Relaxed point defects in Ta4SiC2 (Cmcm)

Each is one defect in a periodic cell, named by the atoms that it adds and removes. Nearby atoms may have rearranged, and its site needn't be the most stable one. Unless it was free, the lattice is the bulk crystal's, which may come from another functional.

Ag in place of one Ta atom (AgC20Si10Ta39), relaxed in r2SCAN:
70
Lattice="-8.2077 -5.1995 0 16.4155 0 0 0 0 11.0099" pbc="T T T"
Ta 3.289 -0.003 0.008
Ta 13.126 -0.003 0.008
C 8.208 -1.441 0.57
C -1.655 -1.414 0.687
C 1.655 -1.414 0.687
C 4.942 -1.421 0.694
C 11.474 -1.421 0.694
Ta -3.288 -2.786 1.217
Ta 3.288 -2.786 1.217
Ta 6.608 -2.773 1.201
Ta 9.808 -2.773 1.201
Ta 0 -2.737 1.208
Si -4.927 -4.08 2.752
Si -1.591 -4.09 2.752
Si 1.591 -4.09 2.752
Si 4.927 -4.08 2.752
Si 8.208 -4.109 2.752
Ta 1.659 -0.786 2.752
Ta 4.939 -0.777 2.752
Ag 8.208 -0.835 2.752
Ta 11.476 -0.777 2.752
Ta 14.756 -0.786 2.752
Ta -3.288 -2.786 4.288
Ta 3.288 -2.786 4.288
Ta 6.608 -2.773 4.304
Ta 9.808 -2.773 4.304
Ta 0 -2.737 4.297
C -1.655 -1.414 4.817
C 1.655 -1.414 4.817
C 4.942 -1.421 4.811
C 11.474 -1.421 4.811
C 8.208 -1.441 4.935
Ta 0 -0.02 5.525
Ta 3.289 -0.003 5.497
Ta 13.126 -0.003 5.497
Ta 6.58 -0.024 5.584
Ta 9.836 -0.024 5.584
C -3.287 -3.772 6.184
C 0 -3.759 6.18
C 3.287 -3.772 6.184
C 6.563 -3.788 6.187
C 9.853 -3.788 6.187
Ta -1.651 -2.404 6.724
Ta 1.651 -2.404 6.724
Ta 4.935 -2.407 6.724
Ta 11.481 -2.407 6.724
Ta 8.208 -2.465 6.794
Ta -6.548 -4.439 8.257
Ta -3.285 -4.4 8.257
Ta 0 -4.366 8.257
Ta 3.285 -4.4 8.257
Ta 6.548 -4.439 8.257
Si 0 -1.115 8.257
Si 3.3 -1.118 8.257
Si 6.573 -1.086 8.257
Si 9.842 -1.086 8.257
Si 13.116 -1.118 8.257
Ta 8.208 -2.465 9.721
Ta -1.651 -2.404 9.791
Ta 1.651 -2.404 9.791
Ta 4.935 -2.407 9.791
Ta 11.481 -2.407 9.791
C -3.287 -3.772 10.331
C 0 -3.759 10.335
C 3.287 -3.772 10.331
C 6.563 -3.788 10.328
C 9.853 -3.788 10.328
Ta 6.58 -0.024 10.931
Ta 9.836 -0.024 10.931
Ta 0 -0.02 10.99

Ag in place of one Si atom (AgC20Si9Ta40), relaxed in r2SCAN:
70
Lattice="-8.2077 -5.1995 0 16.4155 0 0 0 0 11.0099" pbc="T T T"
Ta 3.267 -0.001 0.021
Ta 13.156 -0.001 0.023
C -1.64 -1.44 0.659
C 1.647 -1.44 0.659
C 4.918 -1.406 0.685
C 8.211 -1.392 0.682
C 11.505 -1.405 0.685
Ta -3.311 -2.811 1.212
Ta 0.003 -2.798 1.196
Ta 3.318 -2.811 1.212
Ta 6.548 -2.705 1.195
Ta 9.875 -2.705 1.194
Ag 8.212 -4.152 2.754
Si -5.02 -4.106 2.754
Si -1.645 -4.054 2.754
Si 1.652 -4.053 2.754
Si 5.027 -4.106 2.754
Ta 1.67 -0.951 2.754
Ta 14.752 -0.95 2.754
Ta 4.9 -0.727 2.754
Ta 8.211 -0.742 2.754
Ta 11.523 -0.727 2.754
Ta -3.311 -2.811 4.295
Ta 0.003 -2.798 4.312
Ta 3.318 -2.811 4.295
Ta 6.547 -2.705 4.313
Ta 9.875 -2.704 4.313
C -1.64 -1.44 4.848
C 1.647 -1.44 4.848
C 4.918 -1.405 4.823
C 8.211 -1.392 4.825
C 11.505 -1.405 4.823
Ta -1.638 -5.188 5.536
Ta 1.645 -5.188 5.537
Ta 3.267 -0.001 5.486
Ta 13.156 -0.001 5.485
Ta 0.004 -0.047 5.634
C -3.306 -3.781 6.2
C 0.003 -3.778 6.205
C 3.313 -3.781 6.2
C 6.571 -3.767 6.18
C 9.852 -3.767 6.18
Ta -1.648 -2.428 6.737
Ta 1.655 -2.428 6.737
Ta 4.93 -2.401 6.741
Ta 8.211 -2.405 6.723
Ta 11.492 -2.401 6.741
Ta -6.561 -4.394 8.259
Ta -3.292 -4.416 8.259
Ta 0.003 -4.401 8.259
Ta 3.299 -4.416 8.259
Ta 6.568 -4.394 8.259
Si 0.004 -1.099 8.259
Si 3.277 -1.106 8.259
Si 6.575 -1.098 8.259
Si 9.848 -1.098 8.259
Si 13.145 -1.106 8.259
Ta -1.648 -2.428 9.78
Ta 1.655 -2.428 9.78
Ta 4.93 -2.401 9.776
Ta 8.211 -2.405 9.795
Ta 11.493 -2.401 9.776
C -3.306 -3.781 10.317
C 0.003 -3.778 10.312
C 3.313 -3.781 10.317
C 6.571 -3.767 10.337
C 9.852 -3.767 10.337
Ta 0.004 -0.047 10.883
Ta -1.638 -5.188 10.981
Ta 1.645 -5.188 10.981

Ag in place of one C atom (AgC19Si10Ta40), relaxed in r2SCAN:
70
Lattice="-8.2077 -5.1995 0 16.4155 0 0 0 0 11.0099" pbc="T T T"
Ta 0.003 -0.011 0.018
Ta 3.251 -0.003 0.023
Ta 13.172 -0.003 0.024
C -1.623 -1.445 0.686
C 1.63 -1.445 0.686
C 4.932 -1.408 0.668
C 11.491 -1.408 0.669
Ag 8.211 -0.877 0.902
Ta 0.003 -2.864 1.169
Ta 6.476 -2.874 1.23
Ta 9.946 -2.873 1.23
Ta -3.3 -2.782 1.198
Ta 3.307 -2.782 1.199
Si 8.211 -4.071 2.705
Ta 1.633 -0.817 2.746
Ta 5.001 -0.792 2.746
Ta 11.422 -0.792 2.747
Ta 14.79 -0.817 2.747
Si -4.905 -4.138 2.753
Si 4.912 -4.138 2.752
Si -1.671 -4.025 2.763
Si 1.678 -4.025 2.763
Ta 8.211 -0.594 3.274
Ta -3.307 -2.754 4.284
Ta 0.004 -2.817 4.318
Ta 3.314 -2.754 4.283
Ta 6.585 -2.816 4.319
Ta 9.838 -2.815 4.319
C -1.64 -1.43 4.815
C 1.648 -1.43 4.814
C 4.95 -1.422 4.82
C 11.473 -1.422 4.82
C 8.211 -1.495 5.062
Ta -4.924 -5.197 5.474
Ta 4.932 -5.197 5.474
Ta 0.004 -0.056 5.525
Ta 6.532 -0.016 5.657
Ta 9.891 -0.016 5.656
C -3.297 -3.765 6.15
C 3.304 -3.765 6.149
C 0.004 -3.765 6.219
C 6.566 -3.821 6.207
C 9.856 -3.821 6.207
Ta -1.653 -2.404 6.718
Ta 1.66 -2.404 6.718
Ta 4.944 -2.432 6.719
Ta 11.479 -2.432 6.719
Ta 8.211 -2.52 6.822
Ta -3.312 -4.389 8.204
Ta 3.317 -4.388 8.205
Si 0.004 -1.132 8.232
Si 3.314 -1.14 8.237
Si 6.56 -1.082 8.243
Si 9.863 -1.082 8.243
Si 13.108 -1.139 8.236
Ta -6.542 -4.48 8.265
Ta 6.549 -4.48 8.264
Ta 0.004 -4.394 8.264
Ta 8.212 -2.474 9.708
Ta -1.638 -2.367 9.763
Ta 1.645 -2.367 9.763
Ta 4.962 -2.421 9.763
Ta 11.461 -2.42 9.762
C 0.003 -3.774 10.287
C 6.569 -3.804 10.316
C 9.854 -3.804 10.316
C -3.357 -3.721 10.275
C 3.364 -3.721 10.276
Ta -1.926 -5.157 10.671
Ta 1.933 -5.157 10.673
